Relaxed surfaces of CdSb2O4 (C2/m)

Miller indices refer to the conventional cell with roughly a = 19.1 Å, b = 4.1 Å, c = 5.8 Å, beta = 98.5°. A slab's termination, or an adsorbate's site, needn't be the most stable one. Unless it was free, the lattice is the bulk crystal's, which may come from another functional.

A (100) slab (4 Cd, 16 O and 8 Sb atoms), relaxed in r2SCAN+rVV10:
28
Lattice="4.0793 0 0 0 5.8472 0 0 0 29.8399" pbc="T T F"
Sb 0 1.352 7.234
Sb 2.04 4.523 7.311
O 0 5.172 7.273
O 2.04 0.709 7.359
O 0 1.608 9.144
O 2.04 4.385 9.233
Cd 2.04 0.584 10.157
Cd 0 3.494 10.299
O 0 5.531 11.233
O 2.04 2.476 11.302
O 0 3.356 13.126
Sb 2.04 2.694 13.22
O 2.04 4.728 13.217
Sb 0 5.393 13.159
O 2.04 3.471 16.623
Sb 2.04 5.505 16.62
Sb 0 2.806 16.681
O 0 4.843 16.713
O 2.04 5.723 18.537
O 0 2.668 18.607
Cd 0 4.705 19.541
Cd 2.04 1.768 19.683
O 2.04 3.814 20.607
O 0 0.744 20.695
O 2.04 1.643 22.481
Sb 2.04 3.676 22.529
Sb 0 1 22.606
O 0 3.027 22.567

A (100) slab (6 Cd, 24 O and 12 Sb atoms), relaxed in r2SCAN+rVV10 with the first 14 atoms held:
42
Lattice="4.0793 0 0 0 5.8472 0 0 0 39.2752" pbc="T T F"
O 2.04 3.478 16.625
Sb 2.04 5.509 16.646
Sb 0 2.814 16.692
O 0 4.849 16.727
O 0 2.672 18.617
O 2.04 5.706 18.566
Cd 0 4.695 19.575
Cd 2.04 1.756 19.7
O 0 0.745 20.709
O 2.04 3.78 20.658
O 2.04 1.603 22.548
Sb 0 0.943 22.63
O 0 2.973 22.65
Sb 2.04 3.637 22.583
Sb 0 1.352 7.234
Sb 2.04 4.523 7.311
O 0 5.172 7.273
O 2.04 0.709 7.359
O 0 1.608 9.144
O 2.04 4.385 9.233
Cd 2.04 0.584 10.157
Cd 0 3.494 10.299
O 0 5.531 11.233
O 2.04 2.476 11.302
O 0 3.356 13.126
Sb 2.04 2.694 13.22
O 2.04 4.728 13.217
Sb 0 5.393 13.159
Sb 2.04 1.059 26.117
O 0 1.724 26.058
O 2.04 3.096 26.149
Sb 0 3.758 26.055
O 2.04 0.92 28.042
O 0 3.976 27.973
Cd 2.04 2.958 28.976
Cd 0 0.02 29.118
O 0 2.067 30.042
O 2.04 4.844 30.131
O 0 5.742 31.916
O 2.04 1.28 32.003
Sb 0 1.928 31.964
Sb 2.04 5.099 32.041
